Relaxed structures: amorphous H35C27B20N18 at 2.820 g/cm³

A learned potential made each cell by melting and quenching, and DFT then relaxed it at 0 K.

A cell of the glass, at a fixed density (B27C36H47N24), relaxed in r2SCAN+rVV10:
134
Lattice="8.6727 0 0 0 8.6727 0 0 0 8.6727" pbc="T T T"
C 4.551 5.611 0.036
H 8.655 5.652 0.006
B 6.293 7.767 0.036
C 3.58 3.427 0.345
C 4.859 4.148 0.312
C 1.998 6.804 0.393
B 2.343 4.236 0.501
H 6.567 5.747 0.452
N 5.782 6.389 0.536
C 2.705 0.959 0.61
C 5.412 1.459 0.592
B 3.111 5.788 0.732
N 5.658 0.059 0.794
B 3.905 1.929 0.785
B 8.555 8.103 0.911
H 2.895 8.641 0.955
H 0.091 3.666 1.073
B 0.309 1.72 1.162
H 6.716 4.291 1.164
H 7.788 5.238 1.34
C 1.197 7.448 1.281
H 4.976 8.375 1.428
H 5.868 1.83 1.497
H 7.434 2.91 1.518
C 5.745 4.078 1.549
H 7.156 0.694 1.555
N 1.724 1.532 1.614
H 5.748 6.412 1.568
N 8.155 0.561 1.733
N 8.413 3.003 1.758
H 3.757 7.865 1.848
H 5.878 3.075 1.896
H 1.764 4.303 1.94
H 0.649 5.386 1.963
H 7.303 7.1 2.147
C 3.4 5.797 2.22
N 3.892 2.117 2.305
C 8.294 5.292 2.298
H 4.425 2.952 2.403
B 2.508 2.457 2.526
H 2.591 6.474 2.549
C 1.461 7.57 2.69
C 5.649 4.922 2.783
B 4.739 6.087 2.808
C 3.882 8.288 2.833
C 2.125 3.866 2.945
C 7.892 6.568 2.895
B 4.544 0.974 2.972
B 1.766 1.056 3.115
B 8.302 3.888 3.113
B 8.255 0.282 3.22
H 6.607 4.995 3.209
H 6.493 8.007 3.16
C 3.247 4.775 3.316
C 0.275 7.451 3.437
C 2.492 8.376 3.361
C 5.845 1.197 3.503
H 0.086 2.209 3.631
C 6.843 0.149 3.742
H 2.452 1.893 3.686
H 7.194 6.446 3.713
C 4.617 7.272 3.678
H 4.775 3.058 3.782
C 1.009 4.092 3.837
B 4.677 4.251 3.841
N 0.493 1.303 3.863
B 6.006 2.593 4.071
N 7.268 3.269 4.102
H 5.429 7.672 4.223
N 2.839 5.714 4.429
B 1.503 5.331 4.625
H 2.986 2.824 4.682
C 3.689 6.855 4.75
H 0.491 5.9 4.843
H 6.165 5.911 4.836
C 2.77 8.111 4.8
B 0.482 7.184 4.93
H 7.672 4.399 4.954
B 4.895 1 5.314
C 0.492 1.328 5.331
B 0.935 3.832 5.35
B 7.034 8.541 5.285
N 4.758 4.478 5.363
N 5.62 2.343 5.526
H 3.796 4.809 5.546
N 1.665 7.653 5.498
C 3.282 0.655 5.606
B 2.682 2.159 5.621
B 7.133 2.526 5.572
H 1.009 0.464 5.679
N 7.81 1.191 5.734
C 5.539 5.625 5.677
N 8.309 4.527 5.812
N 5.73 0.031 5.902
N 1.161 2.457 5.942
H 1.726 4.633 5.894
C 7.944 7.367 5.859
N 4.532 6.585 5.983
B 4.876 3.294 6.358
B 7.936 5.87 6.418
H 7.84 1.03 6.727
N 3.511 2.751 6.699
C 7.782 3.488 6.683
H 2.941 6.604 6.704
C 2.159 7.41 6.743
B 5.084 7.759 6.671
N 6.51 5.465 6.811
C 2.915 0.036 7.036
H 3.085 4.851 7.087
H 6.104 1.433 7.297
B 8.283 7.419 7.297
H 3.687 2.006 7.352
B 0.414 2.785 7.413
C 6.792 4.208 7.508
H 6.161 6.126 7.471
H 5.998 7.469 7.455
B 2.902 3.771 7.562
H 1.049 4.654 7.678
H 4.482 5.796 7.656
C 0.244 6.023 7.703
N 4.102 8.294 7.669
C 5.585 3.483 7.797
C 1.387 6.787 7.758
H 1.224 0.823 7.884
N 2.233 0.879 7.925
H 4.512 0.431 8.111
C 6.089 2.105 8.148
N 1.402 3.778 8.058
H 8.051 1.064 8.182
N 0.086 1.744 8.38
H 7.095 2.264 8.445
H 7.311 4.526 8.415
H 3.863 7.628 8.411
N 7.702 7.95 8.452

A cell of the glass, at a fixed density (B26C36H46N24), relaxed in r2SCAN+rVV10:
132
Lattice="8.6418 0 0 0 8.6418 0 0 0 8.6418" pbc="T T T"
H 5.532 0.698 0.013
H 3.705 1.536 0.113
B 1.331 2.975 0.07
N 5.491 3.198 0.144
H 5.657 4.195 0.108
H 5.92 5.457 0.12
B 0.574 7.657 0.097
B 7.984 3.432 0.218
B 3.883 5.822 0.21
B 5.596 7.366 0.272
H 6.801 1.63 0.455
H 3.037 4.309 0.513
C 7.865 5.006 0.605
H 7.318 8.597 0.56
C 1.858 1.729 0.729
N 5.341 8.638 0.724
H 0.279 5.18 0.752
C 5.296 5.985 0.829
N 2.642 6.357 0.811
B 2.654 7.794 1.13
B 0.786 0.793 1.206
N 1.214 8.104 1.429
B 4.831 3.01 1.51
C 8.617 3.036 1.623
H 2.387 5.797 1.591
B 4.437 0.456 1.687
H 6.346 1.401 1.737
H 0.996 3.331 1.763
N 4.133 1.773 1.901
N 3.925 4.108 1.918
H 1.594 4.767 1.908
C 7.344 5.29 1.988
C 8.467 1.677 2.129
H 7.836 7.81 2.068
B 2.619 2.09 2.161
H 5.863 3.285 2.233
C 5.891 5.634 2.186
H 0.839 7.535 2.195
N 3.485 8.181 2.312
C 7.111 1.225 2.434
H 0.573 6.36 2.55
B 7.928 3.987 2.703
B 5.091 4.421 2.739
H 3.537 5.831 2.689
H 2.814 0.112 2.846
C 2.903 3.514 2.752
C 7.381 8.458 2.795
C 1.891 4.596 2.943
C 5.481 6.825 2.958
B 8.413 5.698 3.107
H 1.993 6.662 3.115
C 6.068 8.007 3.102
C 0.567 1.085 3.212
N 1.851 1.336 3.34
B 4.071 7.249 3.27
C 2.658 5.847 3.351
H 7.186 3.606 3.547
C 0.553 4.398 3.585
H 4.548 0.822 3.842
N 6.465 1.606 3.752
H 5.981 2.506 3.757
C 5.545 0.474 3.948
H 7.07 6.814 3.905
C 8.307 0.211 3.991
C 3.713 3.193 3.953
H 1.386 2.734 4.144
N 4.791 3.987 4.111
N 7.91 6.406 4.288
C 0.735 3.395 4.646
B 2.387 1.218 4.735
N 3.566 2.154 4.719
C 3.067 6.076 4.735
H 5.588 6.073 4.668
C 3.7 7.477 4.745
B 7.539 1.355 4.828
N 2.537 8.332 4.844
B 0.01 7.649 4.878
H 6.494 7.694 5.025
H 3.72 5.334 5.098
C 1.509 7.57 5.071
H 1.102 5.597 5.222
N 8.31 2.54 5.308
C 5.828 8.482 5.255
H 4.33 2.128 5.396
H 2.362 4.167 5.504
C 1.871 6.283 5.496
B 5.167 4.299 5.589
N 5.878 5.712 5.584
B 7.4 5.969 5.624
N 1.458 3.837 5.727
H 7.686 3.988 5.754
C 4.641 7.848 5.823
N 6.671 0.659 6.072
H 6.613 2.833 6.061
N 1.626 1.52 6.166
N 5.676 3.127 6.26
N 8.028 7.284 6.262
N 7.919 4.798 6.355
H 4.138 8.57 6.436
H 1.542 0.572 6.496
H 3.639 1.19 6.527
C 0.299 2.069 6.517
H 6.06 1.314 6.552
B 5.12 6.621 6.625
C 3.984 4.481 6.669
B 0.672 4.343 6.831
H 1.339 8.085 6.827
H 8.397 1.222 6.853
H 0.084 6.886 6.882
B 2.85 1.898 6.994
B 2.374 6.238 7.002
B 7.239 8.235 7.092
H 7.31 4.656 7.157
C 3.313 3.411 7.28
C 3.943 5.799 7.291
B 4.887 2.779 7.469
H 4.92 1.569 7.61
H 6.866 2.258 7.579
N 0.344 3.055 7.608
N 6.176 7.243 7.6
C 1.583 5.113 7.715
C 1.839 7.726 7.682
H 6.816 6.469 7.789
H 3.865 8.199 7.92
C 2.391 4.024 8.335
H 8.373 1.022 8.398
N 2.805 1.232 8.384
C 2.916 8.438 8.35
C 8.029 8.631 8.403
H 7.751 5.805 8.524
B 1.401 6.309 8.537
C 6.77 2.549 8.593

A cell of the glass, at a fixed density (B27C36H47N24), relaxed in r2SCAN+rVV10:
134
Lattice="8.6727 0 0 0 8.6727 0 0 0 8.6727" pbc="T T T"
N 1.813 3.578 0.096
C 6.259 0.046 0.346
C 5.011 2.144 0.287
C 7.211 5.695 0.317
H 8.301 7.491 0.317
H 7.273 8.511 0.293
B 1.33 0.914 0.596
B 5.82 6.373 0.592
H 3.036 8.279 0.64
C 3.957 4.679 0.738
C 4.08 1.082 0.782
H 1.628 5.147 0.789
N 2.076 8.394 0.849
H 3.138 1.52 0.901
N 8.657 0.691 1.136
N 7.477 2.94 1.142
H 0.297 5.07 1.059
N 2.059 6.013 1.138
B 1.457 7.213 1.053
N 0.016 7.153 1.197
H 8.104 1.527 1.269
H 1.745 1.84 1.267
C 8.236 5.803 1.303
B 1.945 3.172 1.432
B 6.097 2.72 1.498
H 4.361 7.828 1.462
B 4.391 3.633 1.711
C 3.261 5.658 1.657
C 5.982 0.28 1.761
H 3.936 6.484 1.825
H 5.637 6.549 1.768
C 4.523 0.133 1.894
H 6.128 1.334 1.897
H 6.294 4.656 2.012
B 8.288 8.285 2.133
N 3.234 2.958 2.199
B 8.361 3.031 2.237
N 0.917 3.698 2.255
C 5.67 3.924 2.483
C 7.946 5.639 2.716
N 6.931 8.448 2.684
H 1.054 6.491 2.813
H 0.977 1.745 2.855
H 7.706 4.62 2.895
H 7.101 6.246 2.991
B 3.041 1.986 3.137
N 2.815 5.235 3.088
C 6.324 2.541 3.297
B 1.372 4.589 3.335
N 1.746 1.443 3.444
C 7.833 2.273 3.448
H 3.526 4.618 3.422
H 5.202 5.938 3.376
B 4.029 8.666 3.375
N 0.505 5.935 3.453
H 6.003 7.955 3.548
B 1.598 0.001 3.559
N 2.724 7.848 3.56
N 0.232 8.307 3.668
B 7.646 0.671 3.762
B 3.159 6.514 3.759
N 3.964 1.342 4.032
B 5.88 3.868 3.998
H 3.788 3.468 4.055
N 5.065 7.841 4.136
C 4.649 6.459 4.158
B 5.197 2.062 4.444
H 7.805 4.767 4.404
H 7.003 7.176 4.375
C 8.646 2.808 4.634
N 4.608 3.524 4.641
C 1.183 3.8 4.589
B 0.278 7.003 4.618
B 1.449 2.326 4.735
C 6.963 4.403 4.928
H 3.408 1.415 4.97
H 5.209 8.248 5.044
H 2.797 5.868 5.172
N 7.509 6.842 5.192
C 7.121 0.633 5.267
B 6.54 5.681 5.534
C 4.97 5.843 5.481
H 8.001 1.226 5.63
C 7.679 3.285 5.609
H 2.979 8.526 5.592
C 5.866 1.378 5.684
H 3.288 4.406 5.739
C 4.347 4.414 5.706
B 1.083 4.7 5.765
H 0.657 0.835 5.944
N 2.304 1.954 5.869
H 0.036 5.137 6.02
C 2.082 5.812 6.012
C 1.328 7.122 5.961
H 3.662 7.26 6.055
B 7.345 8.044 6.107
B 6.995 2.158 6.264
C 2.234 8.31 6.343
H 2.413 2.779 6.435
H 8.208 3.704 6.404
H 6.258 7.565 6.396
C 1.549 0.952 6.537
N 4.436 6.801 6.51
N 5.238 0.711 6.875
H 4.285 1.061 6.918
H 0.948 3.646 6.902
B 4.89 3.746 6.959
H 6.132 5.532 6.957
B 5.365 7.861 7.134
C 0.517 7.113 7.203
H 7.854 4.802 7.287
C 2.693 5.381 7.331
H 2.73 8.073 7.276
N 8.21 8.145 7.27
H 0.085 6.137 7.361
H 3.481 2.092 7.525
C 5.862 4.64 7.612
C 7.263 1.869 7.737
C 3.862 6.187 7.697
N 1.062 1.423 7.831
B 8.376 0.776 7.927
C 4.178 2.831 7.864
H 1.878 5.677 7.95
B 0.746 3.034 8.001
H 1.238 7.26 7.979
C 7.235 4.474 8.103
C 5.992 1.275 8.198
B 3.065 4.037 8.241
H 7.476 6.422 8.242
H 3.569 7.019 8.32
C 7.82 3.124 8.442
C 4.876 5.422 8.526
N 5.577 7.64 8.501
H 3.969 0.464 8.57

A cell of the glass, at a fixed density (B27C36H47N24), relaxed in r2SCAN+rVV10:
134
Lattice="8.6727 0 0 0 8.6727 0 0 0 8.6727" pbc="T T T"
B 5.087 0.731 0.04
C 4.135 3.127 0.04
B 1.201 4.686 0.041
C 3.656 0.096 0.059
H 2.432 2.119 0.059
H 6.496 5.465 0.153
B 8.015 6.805 0.279
C 3.309 7.377 0.29
H 1.403 8.357 0.272
H 2.892 0.738 0.434
N 4.499 4.518 0.424
H 2.48 4.965 0.379
C 5.296 2.248 0.499
C 0.234 2.296 0.52
H 6.678 3.8 0.539
N 0.808 6.139 0.479
C 7.502 1.982 0.568
N 2.941 2.755 0.651
N 7.994 8.126 0.781
N 0.529 3.693 0.868
N 7.036 5.77 0.966
H 5.252 4.456 1.093
H 7.596 4.944 1.194
B 3.421 5.202 1.198
B 0.526 8.554 1.332
N 0.787 1.309 1.493
H 5.05 0.342 1.554
H 7.274 2.049 1.594
C 3.675 6.698 1.563
H 3.456 0.654 1.822
C 5.111 6.995 1.84
H 6.666 8.341 1.775
C 5.973 5.933 1.912
C 5.355 2.319 2.021
B 2.879 2.946 1.999
B 0.737 6.186 1.977
C 5.637 8.315 2.106
H 5.487 3.391 2.184
B 0.761 3.897 2.247
H 4.33 2.123 2.302
C 3.143 4.4 2.445
H 8.452 5.673 2.397
N 0.813 7.589 2.47
H 2.33 2.197 2.64
N 3.242 0.308 2.748
H 7.168 1.366 2.749
B 0.32 1.588 2.825
H 1.944 5.985 2.756
B 3.361 7.489 2.795
H 2.306 0.663 2.893
C 1.809 4.878 2.906
B 5.613 4.911 2.904
H 7.061 6.847 2.93
H 1.71 7.768 2.888
H 7.454 4.023 2.979
C 6.221 1.657 3.132
N 0.337 2.995 3.219
N 4.223 4.756 3.374
C 5.609 0.273 3.51
H 3.789 2.651 3.593
N 6.709 4.268 3.637
N 0.04 0.663 3.827
H 8.438 5.381 3.819
B 8.636 7.816 3.806
H 2.168 2.783 3.935
B 4.165 0.645 3.993
H 4.299 3.945 3.976
C 7.251 7.038 3.99
N 3.369 7.053 4.09
H 5.293 7.076 4.121
B 6.437 2.805 4.242
H 1.741 0.383 4.335
C 1.274 3.186 4.347
C 1.548 4.636 4.381
C 6.052 7.779 4.418
C 4.045 2.139 4.492
B 7.366 5.464 4.474
B 3.753 5.696 4.515
H 1.782 6.882 4.512
N 0.811 6.981 4.847
B 0.394 5.515 4.904
C 3.523 8.265 4.953
B 8.667 1.373 5.121
H 3.163 2.398 5.051
C 5.155 2.895 5.127
H 4.783 5.803 5.129
N 7.503 2.371 5.25
N 2.675 4.935 5.183
C 2.23 0.164 5.253
H 4.861 3.929 5.26
C 1.143 2.4 5.572
H 6.876 1.756 5.768
C 7.956 4.9 5.836
B 2.322 1.492 5.909
B 1.159 7.998 5.945
C 5.769 8.039 5.885
H 6.088 0.397 5.952
H 7.649 8.403 6.04
H 5.799 4.995 6.089
C 8.552 0.278 6.231
C 4.284 8.076 6.18
C 7.811 3.399 6.261
H 4.115 5.743 6.258
H 3.346 3.389 6.39
C 5.388 2.546 6.539
B 2.791 4.465 6.541
H 0.847 4.869 6.632
H 4.031 7.135 6.603
H 5.597 1.497 6.683
C 0.585 3.011 6.785
H 2.496 6.627 6.826
H 8.156 7.279 6.896
N 3.13 1.606 7.023
H 0.964 6.353 7.01
C 6.112 4.768 7.1
N 3.708 5.4 7.12
C 7.458 5.384 7.128
N 1.623 7.107 7.104
B 4.005 2.748 7.221
C 6.494 3.332 7.165
B 3.729 0.37 7.256
N 1.381 4.22 7.259
B 6.196 7.527 7.325
C 8.505 0.878 7.48
N 7.531 6.759 7.503
N 0.559 1.965 7.801
H 8.009 4.837 7.894
B 4.884 5.223 7.863
H 5.387 6.638 7.929
N 6.142 0.065 8.131
H 3.799 6.829 8.208
B 7.459 0.54 8.601
C 6.554 2.903 8.631
B 1.781 7.238 8.613

A cell of the glass, at a fixed density (B26C36H46N24), relaxed in r2SCAN+rVV10:
132
Lattice="8.6418 0 0 0 8.6418 0 0 0 8.6418" pbc="T T T"
B 4.682 3.518 0.136
C 4.603 5.067 0.082
C 0.831 5.954 0.14
N 6.29 3.269 0.173
B 2.023 8.01 0.204
H 5.332 0.42 0.373
N 1.135 0.505 0.362
H 8.299 4.201 0.397
N 4.439 0.896 0.488
C 3.174 5.24 0.505
C 6.865 5.818 0.464
H 2.667 2.14 0.771
C 8.282 5.22 0.789
C 4.056 7.326 0.946
H 6.513 1.298 0.991
H 0.994 3.265 0.999
N 7.563 8.072 1.022
B 8.381 0.623 1.051
H 4.612 1.695 1.088
C 1.542 6.851 1.081
C 3.513 8.608 1.072
C 5.578 5.46 1.175
C 2.958 6.412 1.344
C 3.006 4.338 1.574
B 2.169 0.481 1.703
C 6.546 3.176 1.688
C 4.086 3.463 1.698
C 2.39 1.974 1.799
H 7.376 7.528 1.858
H 5.343 0.068 1.971
C 6.622 1.676 1.981
C 1.315 3.003 1.983
B 5.132 6.696 2.106
B 5.404 4.167 2.164
C 8.28 5.05 2.269
C 8.055 1.36 2.409
H 2.991 6.193 2.367
C 1.03 6.937 2.425
C 7.723 3.69 2.483
C 1.932 4.319 2.518
H 0.01 7.222 2.536
C 3.604 2.37 2.564
H 7.577 5.774 2.646
C 5.697 0.756 2.702
C 0.101 2.643 2.694
C 0.962 5.448 2.906
N 6.361 6.882 2.945
C 1.776 8.156 2.91
H 2.784 7.888 3.204
C 4.463 1.368 3.253
H 3.761 0.574 3.446
H 3.189 2.834 3.426
H 2.418 4.101 3.465
N 4.347 6.585 3.462
B 6.412 8.231 3.501
N 5.527 4.324 3.649
H 0.354 2.621 3.719
H 3.516 6.078 3.747
B 8.203 0.537 3.771
B 6.882 3.612 3.766
H 7.655 8.057 3.77
B 5.618 5.831 3.855
C 1.073 0.235 3.965
H 1.478 1.235 4.008
H 6.893 2.489 4.088
C 0.896 5.582 4.446
H 2.417 6.893 4.365
N 4.841 1.968 4.543
H 0.083 6.303 4.535
H 5.847 1.879 4.574
B 4.882 7.42 4.641
B 4.686 3.545 4.734
H 7.381 5.316 4.656
H 5.888 8.303 4.663
H 3.039 8.272 4.765
B 0.351 4.255 4.941
N 7.527 4.332 4.851
H 1.236 8.441 4.923
N 3.266 3.859 4.958
C 2.086 6.218 5.117
H 7.68 7.273 5.201
N 7.81 0.857 5.29
B 2.32 2.856 5.295
N 5.6 6.316 5.276
N 3.896 8.28 5.309
H 6.836 1.088 5.386
N 0.875 3.051 5.372
B 4.143 1.136 5.576
N 2.773 1.613 5.656
B 3.131 5.165 5.696
H 6.468 6.63 5.683
H 2.089 0.938 5.94
B 8.525 2.058 5.93
N 5.451 4.028 6.018
C 6.919 4.08 6.125
B 7.902 8.025 6.093
B 4.73 5.446 6.156
H 8.139 5.823 6.21
H 3.615 7.865 6.21
B 1.783 7.118 6.352
N 7.419 2.84 6.634
H 1.362 4.655 6.576
N 0.619 7.829 6.602
H 0.657 1.352 6.708
H 5.736 1.886 6.729
N 5.08 1.114 6.78
H 4.981 3.506 6.79
H 5.679 0.252 6.9
C 7.514 5.231 6.862
N 2.295 4.727 6.973
N 6.89 7.742 7.239
H 8.217 4.797 7.539
H 0.652 8.208 7.531
H 2.993 0.781 7.57
B 2.562 3.378 7.553
H 0.602 3.485 7.627
C 4.951 5.949 7.592
B 6.505 6.158 7.57
H 4.609 8.017 7.609
C 2.664 7.088 7.66
H 7.596 0.637 7.828
B 3.966 1.403 7.795
N 3.845 2.859 7.782
B 7.168 2.54 7.964
N 1.337 2.88 7.959
H 0.35 6.566 8.041
C 4.176 7.132 8.001
B 0.776 1.582 8.071
C 2.18 5.619 8.084
N 7.939 1.43 8.394
H 6.532 4.276 8.616
B 7.113 7.395 8.602

A cell of the glass, at a fixed density (B27C36H47N24), relaxed in r2SCAN+rVV10:
134
Lattice="8.6727 0 0 0 8.6727 0 0 0 8.6727" pbc="T T T"
B 1.802 2.337 0.001
C 5.866 5.293 0.037
N 2.51 3.637 0.225
H 0.74 8.445 0.205
N 2.798 1.236 0.301
C 6.961 4.232 0.281
C 0.14 5.868 0.271
C 3.753 5.993 0.332
H 2.208 0.427 0.371
B 7.83 7.018 0.429
N 7.62 0.693 0.48
C 5.245 0.899 0.529
C 6.356 6.71 0.482
B 7.967 2.008 0.622
N 4.149 7.178 0.662
C 5.377 2.35 0.845
B 3.878 3.607 0.755
C 4.619 4.946 0.774
C 1.528 6.07 0.775
C 8.489 8.333 0.75
N 0.659 2.253 0.946
C 6.758 2.914 0.973
H 2.006 4.015 1.026
C 8.114 4.768 0.999
H 1.617 7.103 1.084
H 0.155 3.95 1.167
H 3.059 1.364 1.343
C 5.379 7.299 1.431
C 5.397 0.079 1.781
H 2.313 8.496 1.877
H 6.497 0.243 2.011
C 4.423 2.827 1.953
C 4.811 5.128 2.225
B 1.818 5.699 2.25
H 3.291 7.089 2.188
N 0.119 8.253 2.163
B 7.918 5.515 2.337
B 0.88 1.915 2.351
B 7.124 2.791 2.507
H 2.522 4.528 2.462
H 0.116 7.275 2.474
B 1.446 0.224 2.56
N 3.726 1.749 2.579
C 5.479 6.386 2.642
B 7.769 0.375 2.81
C 5.066 3.816 2.893
N 0.527 5.703 2.887
N 2.87 6.561 2.943
N 8.123 1.802 2.967
B 3.476 5.206 2.987
B 4.68 0.678 3.081
N 1.718 2.904 3.12
C 6.846 6.204 3.193
N 6.352 3.456 3.403
H 4.91 6.854 3.418
H 5.545 1.368 3.602
C 2.85 2.176 3.569
H 6.699 5.331 3.823
H 0.004 3.633 3.923
H 6.325 0.343 4.046
N 1.665 8.358 3.955
H 2.568 1.303 4.095
C 4.188 4.159 4.092
B 2.979 7.531 4.134
N 7.281 8.632 4.099
C 1.026 3.472 4.223
H 0.912 7.708 4.18
N 4.178 8.443 4.152
B 0.596 5.819 4.257
H 2.51 4.922 4.436
B 7.945 1.364 4.466
B 7.213 7.142 4.454
N 3.545 2.929 4.59
H 1.387 0.4 4.677
N 1.529 4.802 4.699
H 7.023 1.975 4.811
H 4.364 2.356 4.834
B 6.292 3.609 4.881
H 5.511 6.14 5.041
N 5.12 4.588 5.07
H 3.957 5.934 5.066
N 8.476 6.58 5.085
H 5.37 1.461 5.252
B 5.072 8.261 5.265
H 3.058 0.84 5.44
H 5.884 2.667 5.427
H 7.788 5 5.416
C 3.233 6.637 5.381
N 5.94 7.041 5.41
C 0.414 1.409 5.478
C 1.154 2.735 5.499
N 7.507 4.063 5.742
H 1.504 4.772 5.737
H 2.094 8.067 5.823
C 2.697 2.875 5.867
H 2.496 6.109 5.928
C 5.382 0.84 6.153
H 3.698 7.207 6.157
C 2.999 1.474 6.304
H 8.074 8.289 6.311
B 0.148 3.493 6.429
B 0.373 6.862 6.426
H 6.92 4.331 6.541
B 4.678 4.422 6.513
B 0.438 0.219 6.553
N 3.19 4.012 6.624
B 8.04 1.52 6.711
C 1.531 7.793 6.666
H 2.209 1.106 6.897
H 5.362 3.456 6.913
B 5.867 6.757 6.853
C 6.555 1.273 6.968
C 4.258 1.389 6.997
H 4.55 2.413 7.165
N 0.809 4.531 7.165
H 4.674 7.613 7.249
H 6.274 2.282 7.295
N 5.429 5.473 7.311
H 7.679 5.517 7.295
H 8.309 2.588 7.369
C 0.049 5.707 7.475
H 0.126 0.822 7.606
H 1.39 2.304 7.596
B 2.253 4.554 7.65
H 7.67 7.504 7.653
C 2.426 7.435 7.765
C 6.588 7.553 7.934
H 7.256 3.932 7.959
B 3.836 7.963 8.077
B 6.463 0.427 8.281
C 4.043 0.762 8.327
C 2.509 5.997 8.286
H 4.996 2.858 8.563
H 1.954 7.89 8.607
